Relaxed structures from a DFT study of the gas-phase reaction Al(CH3CH(CH3)O)(CH3)2 + Si(OH)(OSiH3)3 → Al(CH3)2(OH) + Si(OSiH3)3(OCH(CH3)2); second reactant: a molecular model of a lone silanol, surface modeled: silica

They can include metastable forms and fragments. Learned potentials proposed many of the starting structures.

A free molecule (1 Al, 2 C, 7 H and 1 O atoms, singlet), relaxed in ωB97X-D3(BJ):
11
pbc="F F F"
Al 0.077 0.415 0.061
C -0.93 0.176 -1.584
H -1.022 1.112 -2.156
H -0.459 -0.579 -2.238
H -1.95 -0.19 -1.374
C 0.606 -1.06 1.224
H -0.199 -1.809 1.319
H 1.477 -1.591 0.8
H 0.887 -0.737 2.24
O 0.512 2.02 0.458
H 1.002 2.244 1.251

The products' complex (1 Al, 5 C, 23 H, 5 O and 4 Si atoms, singlet), relaxed in ωB97X-D3(BJ):
38
pbc="F F F"
Al -1.697 -0.056 0.941
C -1.45 -1.446 2.3
H -2.104 -1.292 3.175
H -0.413 -1.474 2.677
H -1.685 -2.452 1.908
C -3.339 -0.041 -0.141
H -4.121 0.552 0.367
H -3.198 0.421 -1.134
H -3.77 -1.045 -0.299
C -0.288 -0.898 -2.673
H -0.931 -0.017 -2.822
H 0.757 -0.619 -2.871
H -0.584 -1.669 -3.401
C -0.457 -1.442 -1.265
H -1.515 -1.699 -1.111
C 0.394 -2.657 -0.938
H 0.273 -2.934 0.119
H 0.066 -3.506 -1.558
H 1.457 -2.472 -1.141
O -0.22 -0.374 -0.285
O -1.069 1.548 1.332
H -1.647 2.261 1.603
Si 1.139 0.611 -0.172
O 2.333 -0.132 -0.976
Si 3.853 -0.581 -0.517
H 3.78 -1.674 0.484
H 4.586 0.576 0.053
H 4.546 -1.07 -1.734
O 0.847 2.017 -0.89
Si -0.354 3.13 -1.064
H 0.038 3.958 -2.234
H -1.649 2.474 -1.364
H -0.466 4.016 0.117
O 1.58 0.702 1.368
Si 1.327 1.623 2.72
H 0.35 1.002 3.639
H 0.984 3.024 2.387
H 2.65 1.634 3.402

An intermediate (1 Al, 5 C, 23 H, 5 O and 4 Si atoms, singlet), relaxed in ωB97X-D3(BJ):
38
pbc="F F F"
Al -1.724 -1.056 0.357
C -2.383 -1.872 -1.287
H -2.031 -1.339 -2.187
H -3.487 -1.856 -1.317
H -2.084 -2.93 -1.389
C -2.141 -1.742 2.137
H -3.198 -1.563 2.404
H -1.982 -2.831 2.212
H -1.525 -1.265 2.919
C 1.373 -1.543 -1.637
H 1.543 -0.539 -2.05
H 0.477 -1.973 -2.112
H 2.24 -2.172 -1.893
C 1.203 -1.482 -0.129
H 2.091 -1.036 0.334
C 0.907 -2.83 0.507
H 0.759 -2.73 1.592
H 1.751 -3.515 0.333
H 0.008 -3.291 0.066
O 0.094 -0.592 0.188
O -1.781 0.778 0.324
H -2.135 1.255 1.082
Si 0.119 1.142 0.208
O -0.147 1.916 -1.215
Si -1.493 2.408 -2.024
H -1.021 3.247 -3.155
H -2.25 1.253 -2.565
H -2.377 3.226 -1.157
O 1.799 1.243 0.163
Si 2.759 2.166 -0.79
H 2.328 3.587 -0.811
H 2.787 1.649 -2.185
H 4.135 2.089 -0.234
O -0.081 1.913 1.656
Si 1.114 2.443 2.665
H 0.429 3.063 3.828
H 1.975 3.465 2.019
H 1.949 1.314 3.145

The reactants' complex (1 Al, 5 C, 23 H, 5 O and 4 Si atoms, singlet), relaxed in ωB97X-D3(BJ):
38
pbc="F F F"
Al 0.181 -1.605 -0.11
C 0.09 -2.951 1.314
H 1.001 -3.576 1.351
H -0.753 -3.648 1.163
H -0.04 -2.499 2.313
C 0.643 -2.186 -1.927
H 0.736 -1.339 -2.627
H 1.604 -2.732 -1.949
H -0.112 -2.872 -2.348
C -2.708 -1.216 -1.182
H -2.241 -0.922 -2.133
H -2.409 -2.256 -0.96
H -3.802 -1.21 -1.31
C -2.285 -0.282 -0.048
H -2.659 0.734 -0.277
C -2.9 -0.731 1.277
H -2.625 -0.052 2.095
H -2.551 -1.742 1.542
H -4 -0.754 1.206
O -0.869 -0.196 0.043
O 1.732 -0.509 0.376
H 2.593 -0.941 0.423
Si 1.788 1.157 0.119
O 1.209 1.508 -1.332
Si -0.25 1.942 -1.98
H 0.055 3.023 -2.954
H -0.861 0.813 -2.709
H -1.156 2.482 -0.942
O 1.027 1.908 1.309
Si -0.247 1.742 2.346
H -0.287 0.371 2.899
H 0.016 2.702 3.449
H -1.519 2.113 1.689
O 3.376 1.455 0.172
Si 4.34 2.78 -0.031
H 5.397 2.444 -1.014
H 4.958 3.127 1.271
H 3.526 3.918 -0.524
